Relaxed structures from a DFT study of these cases:
- tetrakis(dimethylamido)hafnium adsorbed on a full inhibitor layer of aniline (bound by aniline → C6H6N* + ½ H2; 2.6 per nm²), less one molecule per cell, on bare Mo(110)
- the reaction Hf(NMe2)4 → Hf(NMe2)3* + NMe2* (Hf(NMe2)4 = tetrakis(dimethylamido)hafnium) at a full inhibitor layer of aniline (bound by aniline → C6H6N* + ½ H2; 2.6 per nm²) on bare Mo(110)
- the reaction Hf(NMe2)4 → C8H23HfN4* + H* (by C-H scission; Hf(NMe2)4 = tetrakis(dimethylamido)hafnium) at a full inhibitor layer of aniline (bound by aniline → C6H6N* + ½ H2; 2.6 per nm²) on bare Mo(110)
- the reaction Hf(NMe2)4 → C8H23HfN4* + H* (by C-H scission; Hf(NMe2)4 = tetrakis(dimethylamido)hafnium) at a full inhibitor layer of aniline (bound by aniline → C6H6N* + ½ H2; 2.6 per nm²), less one molecule per cell, on bare Mo(110)
- the reaction [C6H5N]H* + Hf(NMe2)4 → [C6H5N]Hf(NMe2)3* + HNMe2 (Hf(NMe2)4 = tetrakis(dimethylamido)hafnium) at a full inhibitor layer of aniline (bound by aniline → C6H6N* + ½ H2; 2.6 per nm²) on bare Mo(110)
- tetrakis(dimethylamido)hafnium adsorbed on a full inhibitor layer of aniline (bound by aniline → C6H6N* + ½ H2; 2.6 per nm²) on bare Mo(110)

They can include metastable forms and reference structures, such as a clean host or a free molecule. Learned potentials proposed many of the starting structures, and made any amorphous part.

A slab (C32H48HfMo88N8), relaxed in r2SCAN+rVV10 with the first 44 atoms held:
177
Lattice="12.9631 0 0 -6.1003 11.8623 0 0 0 30" pbc="T T F"
Mo 6.482 0 6
Mo 9.15 0.539 6
Mo 11.819 1.078 6
Mo 1.525 1.618 6
Mo 4.194 2.157 6
Mo 6.863 2.696 6
Mo 9.532 3.235 6
Mo -0.762 3.774 6
Mo 1.906 4.314 6
Mo 4.575 4.853 6
Mo 7.244 5.392 6
Mo -3.05 5.931 6
Mo -0.381 6.47 6
Mo 2.288 7.01 6
Mo 4.957 7.549 6
Mo 7.625 8.088 6
Mo -2.669 8.627 6
Mo 0 9.166 6
Mo 2.669 9.706 6
Mo 5.338 10.245 6
Mo -4.957 10.784 6
Mo -2.288 11.323 6
Mo 0 0 8.223
Mo 2.669 0.539 8.223
Mo 5.338 1.078 8.223
Mo 8.007 1.618 8.223
Mo 10.676 2.157 8.223
Mo 0.381 2.696 8.223
Mo 3.05 3.235 8.223
Mo 5.719 3.774 8.223
Mo 8.388 4.314 8.223
Mo -1.906 4.853 8.223
Mo 0.763 5.392 8.223
Mo 3.431 5.931 8.223
Mo 6.1 6.47 8.223
Mo 8.769 7.01 8.223
Mo -1.525 7.549 8.223
Mo 1.144 8.088 8.223
Mo 3.813 8.627 8.223
Mo 6.482 9.166 8.223
Mo -3.813 9.706 8.223
Mo -1.144 10.245 8.223
Mo 1.525 10.784 8.223
Mo 4.194 11.323 8.223
Mo 11.84 1.067 10.405
Mo 1.521 1.607 10.375
Mo 6.861 2.677 10.431
Mo 9.534 3.228 10.426
Mo -0.792 3.798 10.444
Mo 4.586 4.864 10.437
Mo 2.29 7.009 10.447
Mo 4.933 7.535 10.39
Mo -2.662 8.616 10.439
Mo -4.931 10.789 10.419
Mo 6.483 0.029 10.494
Mo 9.156 0.521 10.506
Mo 4.188 2.157 10.472
Mo 1.92 4.318 10.479
Mo 7.225 5.405 10.451
Mo -3.065 5.969 10.451
Mo -0.364 6.469 10.504
Mo 7.607 8.083 10.467
Mo 0.017 9.184 10.47
Mo 2.643 9.719 10.475
Mo 5.339 10.232 10.463
Mo -2.294 11.337 10.461
Mo 0.506 2.658 12.549
Mo 8.454 4.284 12.518
Mo 6.463 9.166 12.549
Mo 2.716 0.549 12.615
Mo 3.047 3.249 12.575
Mo 5.646 3.762 12.627
Mo -1.876 4.827 12.592
Mo 6.126 6.483 12.617
Mo 3.917 8.624 12.633
Mo -3.901 9.674 12.611
Mo -1.093 10.245 12.566
Mo 4.207 11.387 12.605
Mo -6.048 11.854 12.619
Mo 5.356 1.023 12.749
Mo 7.992 1.646 12.725
Mo 10.775 2.148 12.667
Mo 0.681 5.396 12.728
Mo 3.415 5.96 12.679
Mo -1.57 7.606 12.732
Mo 1.187 8.072 12.688
Mo 8.738 6.948 12.784
Mo 1.665 10.75 12.903
N 7.335 5.872 14.34
N -2.131 11.698 14.295
N -0.76 4.546 14.384
C -0.679 3.116 14.538
C 7.091 4.447 14.482
C -2.463 10.29 14.461
C 11.277 0.845 14.644
C -1.397 9.299 14.638
C 0.774 1.105 14.742
C 0.646 2.556 14.724
C 8.187 3.503 14.668
C 1.775 6.643 14.672
C 12.599 0.241 14.815
C 6.582 1.6 14.778
C 11.108 2.291 14.791
C 5.494 2.576 14.8
C 5.765 3.986 14.802
C 4.143 7.251 14.768
C -3.091 7.494 14.837
C -4.137 8.504 14.802
C 3.803 8.669 14.797
C 2.398 9.081 14.763
C -3.808 9.905 14.787
C 7.949 2.087 14.873
C 3.151 6.219 14.862
C -1.715 7.915 14.906
C 1.403 8.037 14.851
N 1.993 10.427 14.948
H 10.422 0.256 14.992
H 9.12 3.925 15.027
H 1.035 5.926 15.036
H -0.465 9.697 15.028
H 1.723 0.731 15.115
H 5.149 7.006 15.101
H 4.212 0.254 15.194
H 6.394 0.633 15.239
H 4.54 2.28 15.229
H 1.401 3.161 15.222
H 5.063 4.675 15.246
H 7.853 8.263 15.222
H 4.537 9.353 15.207
H -4.483 10.617 15.232
H -0.942 5.054 15.251
H 7.37 6.334 15.253
H -3.315 6.543 15.309
H 10.32 2.685 15.419
H 0.514 8.273 15.411
H 6.578 11.163 15.355
H 8.641 1.523 15.49
H 3.339 5.329 15.452
H -1.046 7.326 15.522
H 4.516 10.848 16.322
H 2.902 7.723 16.968
H 7.096 2.304 17.079
H -2.078 9.493 17.139
Hf 1.703 10.743 17.079
H -2.179 11.822 17.189
H 5.387 0.956 17.299
N 4.311 10.877 17.317
H 10.429 1.121 17.446
H 4.742 8.814 17.421
N -0.372 10.732 17.365
H 12.045 0.368 17.521
H -0.576 8.643 17.544
C 4.923 0.037 17.653
C -1.145 9.557 17.718
C 10.996 0.271 17.82
H 1.619 6.988 17.929
C 2.417 7.75 17.941
C 5.003 9.736 17.935
H 6.093 9.865 17.909
C 7.534 2.052 18.041
N 7.964 0.674 18.104
H 8.379 2.741 18.21
N 1.886 9.059 18.241
H 4.739 0.155 18.735
H 3.152 7.426 18.696
H 6.786 2.274 18.819
H -1.435 9.577 18.782
H 10.943 0.269 18.907
H 4.685 9.648 18.975
C 8.357 0.392 19.476
C 1.323 9.057 19.578
H 2.703 11.26 19.579
H 0.629 8.214 19.713
H 9.105 1.116 19.834
H 0.764 9.972 19.778
H 7.502 0.448 20.169
H 2.103 8.958 20.35

A slab (C30H41HfMo88N7), relaxed in r2SCAN+rVV10 with the first 44 atoms held:
167
Lattice="12.9631 0 0 -6.1003 11.8623 0 0 0 30" pbc="T T F"
Mo 6.482 0 6
Mo 9.15 0.539 6
Mo 11.819 1.078 6
Mo 1.525 1.618 6
Mo 4.194 2.157 6
Mo 6.863 2.696 6
Mo 9.532 3.235 6
Mo -0.762 3.774 6
Mo 1.906 4.314 6
Mo 4.575 4.853 6
Mo 7.244 5.392 6
Mo -3.05 5.931 6
Mo -0.381 6.47 6
Mo 2.288 7.01 6
Mo 4.957 7.549 6
Mo 7.625 8.088 6
Mo -2.669 8.627 6
Mo 0 9.166 6
Mo 2.669 9.706 6
Mo 5.338 10.245 6
Mo -4.957 10.784 6
Mo -2.288 11.323 6
Mo 0 0 8.223
Mo 2.669 0.539 8.223
Mo 5.338 1.078 8.223
Mo 8.007 1.618 8.223
Mo 10.676 2.157 8.223
Mo 0.381 2.696 8.223
Mo 3.05 3.235 8.223
Mo 5.719 3.774 8.223
Mo 8.388 4.314 8.223
Mo -1.906 4.853 8.223
Mo 0.763 5.392 8.223
Mo 3.431 5.931 8.223
Mo 6.1 6.47 8.223
Mo 8.769 7.01 8.223
Mo -1.525 7.549 8.223
Mo 1.144 8.088 8.223
Mo 3.813 8.627 8.223
Mo 6.482 9.166 8.223
Mo -3.813 9.706 8.223
Mo -1.144 10.245 8.223
Mo 1.525 10.784 8.223
Mo 4.194 11.323 8.223
Mo 11.834 1.066 10.413
Mo 1.519 1.606 10.376
Mo 6.863 2.675 10.436
Mo 9.535 3.229 10.429
Mo -0.794 3.797 10.447
Mo 4.587 4.863 10.435
Mo 2.289 7.006 10.443
Mo 4.936 7.535 10.385
Mo -2.663 8.616 10.44
Mo -4.935 10.79 10.421
Mo 6.48 0.032 10.481
Mo 9.162 0.523 10.505
Mo 4.19 2.158 10.474
Mo 1.917 4.315 10.475
Mo 7.227 5.406 10.452
Mo -3.063 5.972 10.455
Mo -0.366 6.469 10.508
Mo 7.611 8.085 10.469
Mo 0.016 9.179 10.466
Mo 2.643 9.719 10.469
Mo 5.342 10.234 10.466
Mo -2.295 11.34 10.459
Mo 0.5 2.658 12.55
Mo 8.452 4.291 12.52
Mo -1.077 10.232 12.549
Mo 2.715 0.551 12.611
Mo 3.04 3.251 12.573
Mo 5.646 3.767 12.63
Mo -1.88 4.829 12.596
Mo 6.128 6.488 12.614
Mo 3.923 8.618 12.62
Mo 6.47 9.173 12.554
Mo -3.894 9.691 12.616
Mo 4.208 11.387 12.632
Mo -6.058 11.858 12.627
Mo 7.985 1.653 12.719
Mo 10.767 2.144 12.68
Mo 0.679 5.404 12.731
Mo 3.422 5.951 12.661
Mo -1.569 7.617 12.749
Mo 1.195 8.055 12.691
Mo 5.34 1.024 12.767
Mo 8.743 6.957 12.788
Mo 1.646 10.757 12.811
N 7.341 5.896 14.34
N -2.155 11.763 14.315
N -0.763 4.556 14.387
C -0.682 3.126 14.545
C 7.091 4.472 14.482
C -2.464 10.347 14.474
C 11.269 0.855 14.703
C 0.769 1.117 14.747
C 0.646 2.568 14.722
C 8.184 3.534 14.685
C 1.767 6.654 14.693
C 4.16 7.222 14.714
C 2.452 9.065 14.684
C -1.395 9.365 14.666
C 12.595 0.259 14.84
C 6.59 1.633 14.798
C 11.111 2.302 14.813
C 5.494 2.598 14.802
C 5.761 4.012 14.798
C 3.144 6.209 14.836
C -3.07 7.534 14.841
C -4.126 8.537 14.801
C 3.858 8.655 14.772
C -3.807 9.94 14.791
N 2.083 10.437 14.799
C 7.946 2.125 14.892
C -1.7 7.975 14.933
C 1.429 8.056 14.854
H 9.119 3.961 15.034
H -0.458 9.768 15.039
H 10.444 0.267 15.113
H 1.721 0.743 15.112
H 1.023 5.954 15.078
H 5.156 6.957 15.062
H 4.058 0.355 15.223
H 6.405 0.653 15.228
H 4.541 2.305 15.235
H 1.4 3.174 15.221
H 7.866 8.289 15.221
H -4.497 10.642 15.229
H 5.061 4.697 15.25
H -0.953 5.063 15.252
H 7.365 6.358 15.253
H -3.289 6.584 15.317
H 4.542 9.312 15.306
H 10.313 2.709 15.418
H 3.331 5.323 15.435
H 0.537 8.336 15.389
H 6.575 11.18 15.375
H 8.653 1.539 15.465
H -1.032 7.394 15.559
H 2.901 7.416 16.898
Hf 1.925 10.639 16.888
H 5.61 0.932 17.209
H -1.882 11.692 17.183
H 11.06 1.021 17.47
H -1.584 9.339 17.543
N -0.018 10.76 17.528
N 9.03 0.424 17.565
H 9.112 2.535 17.644
H 4.702 11.14 17.601
C 5.194 0.03 17.66
H 7.491 1.849 17.747
C 10.427 0.251 17.932
C 2.982 7.747 17.928
C 8.528 1.692 18.046
H 0.003 8.707 18.019
N 2.649 9.144 18.055
C -0.656 9.576 18.085
H 4.009 7.544 18.272
H 2.312 7.122 18.541
H 4.981 0.252 18.717
H 10.569 0.307 19.022
H 8.58 1.755 19.144
H -0.918 9.721 19.143
C 2.701 9.552 19.453
H 2.414 10.601 19.574
H 3.711 9.434 19.869
H 2.016 8.948 20.066

A slab (C26H42HfMo88N7), relaxed in r2SCAN+rVV10 with the first 44 atoms held:
164
Lattice="12.9631 0 0 -6.1003 11.8623 0 0 0 27.5" pbc="T T F"
Mo 6.482 0 6
Mo 9.15 0.539 6
Mo 11.819 1.078 6
Mo 1.525 1.618 6
Mo 4.194 2.157 6
Mo 6.863 2.696 6
Mo 9.532 3.235 6
Mo -0.762 3.774 6
Mo 1.906 4.314 6
Mo 4.575 4.853 6
Mo 7.244 5.392 6
Mo -3.05 5.931 6
Mo -0.381 6.47 6
Mo 2.288 7.01 6
Mo 4.957 7.549 6
Mo 7.625 8.088 6
Mo -2.669 8.627 6
Mo 0 9.166 6
Mo 2.669 9.706 6
Mo 5.338 10.245 6
Mo -4.957 10.784 6
Mo -2.288 11.323 6
Mo 0 0 8.223
Mo 2.669 0.539 8.223
Mo 5.338 1.078 8.223
Mo 8.007 1.618 8.223
Mo 10.676 2.157 8.223
Mo 0.381 2.696 8.223
Mo 3.05 3.235 8.223
Mo 5.719 3.774 8.223
Mo 8.388 4.314 8.223
Mo -1.906 4.853 8.223
Mo 0.763 5.392 8.223
Mo 3.431 5.931 8.223
Mo 6.1 6.47 8.223
Mo 8.769 7.01 8.223
Mo -1.525 7.549 8.223
Mo 1.144 8.088 8.223
Mo 3.813 8.627 8.223
Mo 6.482 9.166 8.223
Mo -3.813 9.706 8.223
Mo -1.144 10.245 8.223
Mo 1.525 10.784 8.223
Mo 4.194 11.323 8.223
Mo 11.818 1.052 10.444
Mo 1.538 1.565 10.406
Mo 6.881 2.704 10.436
Mo 4.578 4.865 10.425
Mo 9.885 5.947 10.434
Mo 4.945 7.541 10.391
Mo -0.004 9.188 10.441
Mo -4.947 10.761 10.439
Mo 6.481 0.041 10.462
Mo 9.171 0.541 10.517
Mo 4.194 2.169 10.462
Mo 9.548 3.229 10.452
Mo -0.78 3.798 10.456
Mo 1.911 4.306 10.47
Mo 7.226 5.396 10.462
Mo -0.366 6.47 10.492
Mo 2.284 6.999 10.457
Mo 7.608 8.079 10.461
Mo -2.671 8.614 10.458
Mo 2.643 9.725 10.477
Mo 5.327 10.238 10.48
Mo -2.262 11.326 10.469
Mo 0.485 2.667 12.5
Mo 2.666 0.549 12.567
Mo 3.011 3.28 12.57
Mo 5.623 3.781 12.614
Mo 8.447 4.323 12.612
Mo 3.411 5.958 12.616
Mo 6.171 6.491 12.621
Mo -1.585 7.552 12.568
Mo 3.924 8.562 12.622
Mo 6.521 9.145 12.603
Mo -3.86 9.655 12.559
Mo -1.128 10.272 12.578
Mo 1.526 10.781 12.614
Mo 5.338 1.088 12.677
Mo 8.011 1.704 12.727
Mo 10.776 2.116 12.714
Mo -1.836 4.859 12.657
Mo 8.806 6.967 12.65
Mo 1.113 8.123 12.698
Mo 6.851 11.802 12.687
Mo 0.74 5.488 12.826
Mo 4.132 11.335 12.76
N 7.447 5.755 14.274
N -0.635 4.56 14.417
N 2.653 10.609 14.411
C 7.115 4.373 14.527
C 0.98 1.13 14.599
C 0.832 2.593 14.642
C -0.52 3.135 14.561
C 2.585 9.189 14.601
C 8.184 3.409 14.741
C 3.83 7.045 14.731
C 11.494 0.843 14.806
C 6.521 1.573 14.802
C 11.291 2.284 14.839
C 5.456 2.56 14.787
C 5.754 3.971 14.79
C 2.588 6.299 14.832
C 3.845 8.505 14.784
C -0.137 0.271 14.877
H 1.973 0.752 14.895
C 7.893 2.007 14.938
C 1.334 7.05 14.854
C 1.349 8.494 14.872
H 1.598 3.192 15.138
H 9.121 3.802 15.117
H 7.925 6.209 15.069
H 4.719 6.575 15.143
H -1.134 10.433 15.131
H 10.703 0.236 15.246
H 6.282 0.591 15.202
H 4.491 2.265 15.188
H 5.058 4.664 15.24
H -2.782 9.824 15.245
H 2.398 11.152 15.236
H -0.908 5.053 15.271
H 0.481 6.591 15.336
H 0.495 9.024 15.271
H 4.628 9.022 15.33
H 10.479 2.677 15.438
H 2.617 5.366 15.389
H 6.876 11.196 15.399
H 8.578 1.417 15.538
H 6.818 8.152 15.571
H 8.199 9.211 15.784
C -1.955 10.203 15.856
C 7.576 8.477 16.305
H -2.259 11.175 16.282
N 8.371 7.363 16.788
N -1.556 9.255 16.86
H 6.769 5.974 16.95
H -1.428 3.757 17.118
H 7.046 8.986 17.127
H 0.549 5.193 17.212
H 0.381 10.057 17.189
H 9.925 4.468 17.259
Hf -2.597 7.543 17.31
N -1.456 5.852 17.425
C -2.013 4.528 17.637
C 7.548 6.448 17.566
H 0.363 6.887 17.682
C -0.541 9.808 17.736
C -0.057 5.887 17.815
H 8.152 5.645 17.997
H -0.89 10.732 18.222
H 7.044 6.964 18.396
H -0.28 9.098 18.524
H -2.027 4.257 18.704
H -3.865 9.579 18.816
H 0.074 5.597 18.869
N -2.79 7.832 19.303
C -3.52 9.022 19.695
H -1.792 6.188 20.122
H -4.406 8.78 20.3
H -2.893 9.707 20.287
C -2.323 7.084 20.443
H -3.154 6.77 21.093
H -1.637 7.678 21.068

A slab (C26H42HfMo88N7), relaxed in r2SCAN+rVV10 with the first 44 atoms held:
164
Lattice="12.9631 0 0 -6.1003 11.8623 0 0 0 27.5" pbc="T T F"
Mo 6.482 0 6
Mo 9.15 0.539 6
Mo 11.819 1.078 6
Mo 1.525 1.618 6
Mo 4.194 2.157 6
Mo 6.863 2.696 6
Mo 9.532 3.235 6
Mo -0.762 3.774 6
Mo 1.906 4.314 6
Mo 4.575 4.853 6
Mo 7.244 5.392 6
Mo -3.05 5.931 6
Mo -0.381 6.47 6
Mo 2.288 7.01 6
Mo 4.957 7.549 6
Mo 7.625 8.088 6
Mo -2.669 8.627 6
Mo 0 9.166 6
Mo 2.669 9.706 6
Mo 5.338 10.245 6
Mo -4.957 10.784 6
Mo -2.288 11.323 6
Mo 0 0 8.223
Mo 2.669 0.539 8.223
Mo 5.338 1.078 8.223
Mo 8.007 1.618 8.223
Mo 10.676 2.157 8.223
Mo 0.381 2.696 8.223
Mo 3.05 3.235 8.223
Mo 5.719 3.774 8.223
Mo 8.388 4.314 8.223
Mo -1.906 4.853 8.223
Mo 0.763 5.392 8.223
Mo 3.431 5.931 8.223
Mo 6.1 6.47 8.223
Mo 8.769 7.01 8.223
Mo -1.525 7.549 8.223
Mo 1.144 8.088 8.223
Mo 3.813 8.627 8.223
Mo 6.482 9.166 8.223
Mo -3.813 9.706 8.223
Mo -1.144 10.245 8.223
Mo 1.525 10.784 8.223
Mo 4.194 11.323 8.223
Mo 11.819 1.052 10.439
Mo 1.542 1.569 10.401
Mo 6.872 2.697 10.428
Mo 9.542 3.227 10.435
Mo -0.777 3.79 10.443
Mo 4.579 4.864 10.428
Mo -3.056 5.959 10.449
Mo 4.944 7.536 10.394
Mo -0.011 9.181 10.446
Mo -4.942 10.761 10.447
Mo 6.483 0.046 10.462
Mo 9.17 0.536 10.514
Mo 4.198 2.172 10.466
Mo 1.917 4.311 10.469
Mo 7.228 5.414 10.467
Mo -0.358 6.472 10.502
Mo 2.279 7.001 10.457
Mo 7.598 8.081 10.478
Mo -2.683 8.61 10.479
Mo 2.634 9.724 10.472
Mo 5.322 10.239 10.469
Mo -2.262 11.332 10.457
Mo 0.497 2.668 12.495
Mo 8.472 4.292 12.54
Mo 2.681 0.558 12.563
Mo 3.02 3.286 12.58
Mo 5.651 3.787 12.633
Mo -1.843 4.801 12.579
Mo 3.41 5.95 12.634
Mo 6.149 6.445 12.626
Mo -1.581 7.622 12.644
Mo 3.914 8.574 12.589
Mo 6.501 9.141 12.596
Mo -3.838 9.711 12.584
Mo -1.12 10.278 12.561
Mo 1.528 10.781 12.618
Mo 5.347 1.083 12.685
Mo 8.015 1.707 12.726
Mo 10.78 2.108 12.712
Mo 1.128 8.106 12.725
Mo 4.142 11.335 12.744
Mo 6.852 11.817 12.672
Mo 0.713 5.476 12.782
Mo 8.83 6.916 12.84
H 8.017 8.574 13.69
N -0.645 4.567 14.372
N 7.343 5.887 14.374
N 2.682 10.61 14.399
C -0.523 3.145 14.538
C 7.084 4.464 14.514
C 0.978 1.145 14.593
C 0.834 2.608 14.633
H -1.605 7.317 14.637
C 2.648 9.188 14.597
C 8.183 3.513 14.688
C -2.746 7.133 14.71
C 11.491 0.863 14.824
C 6.572 1.622 14.811
C 11.293 2.302 14.845
C 5.485 2.584 14.81
C 5.751 3.996 14.819
C 3.966 7.088 14.766
C 3.929 8.541 14.758
C -0.14 0.287 14.87
H 1.97 0.765 14.889
C 7.929 2.102 14.923
C 2.764 6.312 14.876
C 1.478 7.012 14.872
C 1.435 8.459 14.894
H -3.708 9.837 14.878
H 1.593 3.206 15.14
H 9.111 3.927 15.074
H -2.803 6.094 15.056
H 4.888 6.651 15.135
H 6.365 0.637 15.218
H 4.526 2.263 15.205
H -0.889 5.063 15.232
H 4.726 9.109 15.225
H 2.449 11.153 15.229
H 10.704 0.257 15.268
H 5.027 4.671 15.253
H 7.399 6.374 15.273
H 0.587 8.979 15.324
H 10.473 2.716 15.419
H 2.815 5.367 15.407
H 0.656 6.507 15.367
H -2.007 9.644 15.387
H 6.879 11.206 15.378
H 8.634 1.545 15.531
C -3.044 9.373 15.652
N -3.233 7.959 15.779
H 6.822 8.978 16.289
H -3.3 9.891 16.59
H 5.479 8.297 17.226
H 7.962 3.752 17.329
H 10.453 3.818 17.306
C 6.425 8.854 17.303
H -0.858 7.681 17.399
Hf -3.74 7.448 17.689
H 6.184 9.852 17.7
N 9.167 5.417 17.837
H 7.08 5.187 17.867
H -1.694 5.281 17.879
C 7.986 4.598 18.03
C 10.383 4.652 18.022
N 7.38 8.151 18.129
H -0.432 9.107 18.349
C -0.896 8.11 18.408
N -2.26 8.178 18.893
H 7.943 4.181 19.048
H 10.449 4.218 19.031
H -0.256 7.49 19.054
H 5.947 7.28 19.423
C 6.875 7.869 19.457
H 7.605 7.285 20.033
H 6.667 8.787 20.026
C -2.337 8.79 20.198
H -1.926 9.811 20.194
H -3.375 8.857 20.534
H -1.776 8.22 20.954

A slab (C26H42HfMo88N7), relaxed in r2SCAN+rVV10 with the first 44 atoms held:
164
Lattice="12.9631 0 0 -6.1003 11.8623 0 0 0 27.5" pbc="T T F"
Mo 6.482 0 6
Mo 9.15 0.539 6
Mo 11.819 1.078 6
Mo 1.525 1.618 6
Mo 4.194 2.157 6
Mo 6.863 2.696 6
Mo 9.532 3.235 6
Mo -0.762 3.774 6
Mo 1.906 4.314 6
Mo 4.575 4.853 6
Mo 7.244 5.392 6
Mo -3.05 5.931 6
Mo -0.381 6.47 6
Mo 2.288 7.01 6
Mo 4.957 7.549 6
Mo 7.625 8.088 6
Mo -2.669 8.627 6
Mo 0 9.166 6
Mo 2.669 9.706 6
Mo 5.338 10.245 6
Mo -4.957 10.784 6
Mo -2.288 11.323 6
Mo 0 0 8.223
Mo 2.669 0.539 8.223
Mo 5.338 1.078 8.223
Mo 8.007 1.618 8.223
Mo 10.676 2.157 8.223
Mo 0.381 2.696 8.223
Mo 3.05 3.235 8.223
Mo 5.719 3.774 8.223
Mo 8.388 4.314 8.223
Mo -1.906 4.853 8.223
Mo 0.763 5.392 8.223
Mo 3.431 5.931 8.223
Mo 6.1 6.47 8.223
Mo 8.769 7.01 8.223
Mo -1.525 7.549 8.223
Mo 1.144 8.088 8.223
Mo 3.813 8.627 8.223
Mo 6.482 9.166 8.223
Mo -3.813 9.706 8.223
Mo -1.144 10.245 8.223
Mo 1.525 10.784 8.223
Mo 4.194 11.323 8.223
Mo 11.818 1.052 10.44
Mo 1.541 1.568 10.403
Mo 6.873 2.697 10.427
Mo 9.544 3.228 10.436
Mo -0.775 3.791 10.447
Mo 4.58 4.864 10.424
Mo -3.056 5.958 10.447
Mo 4.944 7.536 10.393
Mo -0.011 9.181 10.444
Mo -4.944 10.761 10.449
Mo 6.483 0.046 10.461
Mo 9.17 0.537 10.516
Mo 4.198 2.171 10.465
Mo 1.915 4.308 10.467
Mo 7.229 5.414 10.467
Mo -0.359 6.472 10.496
Mo 2.279 7 10.457
Mo 7.598 8.081 10.478
Mo -2.686 8.611 10.476
Mo 2.637 9.724 10.474
Mo 5.321 10.238 10.472
Mo -2.263 11.331 10.458
Mo 0.497 2.668 12.501
Mo 8.477 4.291 12.537
Mo 2.678 0.559 12.564
Mo 3.021 3.282 12.576
Mo 5.649 3.79 12.629
Mo -1.839 4.802 12.581
Mo 3.401 5.952 12.619
Mo 6.154 6.445 12.626
Mo -1.584 7.617 12.63
Mo 3.915 8.565 12.606
Mo 6.495 9.136 12.598
Mo -3.842 9.707 12.583
Mo -1.124 10.283 12.559
Mo 1.527 10.785 12.618
Mo 5.346 1.086 12.685
Mo 8.012 1.711 12.727
Mo 10.779 2.108 12.717
Mo 1.115 8.118 12.715
Mo 4.139 11.337 12.749
Mo 6.852 11.818 12.672
Mo 0.73 5.483 12.801
Mo 8.829 6.917 12.848
H 8.014 8.571 13.694
N -0.64 4.568 14.376
N 7.335 5.895 14.386
N 2.674 10.616 14.403
C -0.524 3.146 14.543
C 7.077 4.471 14.517
C 0.97 1.139 14.604
C 0.829 2.602 14.642
H -1.585 7.318 14.608
C 2.615 9.195 14.597
C 8.176 3.518 14.686
C -2.726 7.143 14.701
C 3.881 7.063 14.732
C 11.481 0.868 14.828
C 6.568 1.626 14.81
C 5.48 2.586 14.806
C 5.745 3.999 14.817
C 3.881 8.521 14.768
C 12.81 0.285 14.872
H 1.959 0.756 14.902
C 7.924 2.108 14.922
C 11.287 2.308 14.851
C 2.653 6.309 14.851
C 1.39 7.045 14.878
C 1.386 8.491 14.888
H -3.714 9.827 14.874
H -2.781 6.106 15.05
H 1.591 3.198 15.145
H 9.106 3.933 15.065
H 4.783 6.6 15.117
H 6.361 0.641 15.22
H 4.521 2.266 15.2
H -0.891 5.062 15.234
H 2.431 11.16 15.23
H 10.691 0.264 15.271
H 5.017 4.671 15.251
H 7.339 6.384 15.285
H 0.545 9.034 15.305
H 4.675 9.057 15.276
H -1.993 9.667 15.318
H 10.472 2.727 15.429
H 2.692 5.373 15.4
H 0.557 6.566 15.382
H 6.861 11.201 15.379
H 8.63 1.552 15.531
C -3.015 9.389 15.632
N -3.179 7.976 15.786
H 6.748 8.609 16.29
H -3.24 9.916 16.57
H 5.482 7.655 17.086
H -1.595 4.039 17.295
C 6.35 8.305 17.264
H 8.994 3.374 17.406
H -0.839 8.121 17.607
Hf -3.633 7.304 17.661
N 9.75 5.309 17.806
H -1.138 5.677 17.791
H 5.979 9.206 17.776
H 7.782 4.572 17.863
C -1.846 4.862 17.982
N 7.37 7.627 18.031
C 8.806 4.24 18.057
H -0.829 9.655 18.48
C -1.067 8.584 18.575
N -2.455 8.375 18.937
H -1.655 4.499 19.004
H 8.861 3.879 19.096
H 6.063 6.41 19.174
C 6.881 7.135 19.303
H -0.375 8.157 19.316
H 7.68 6.623 19.856
H 6.508 7.947 19.944
H -2.623 10.12 20.121
C -2.794 9.034 20.178
H -3.847 8.879 20.422
H -2.194 8.656 21.02
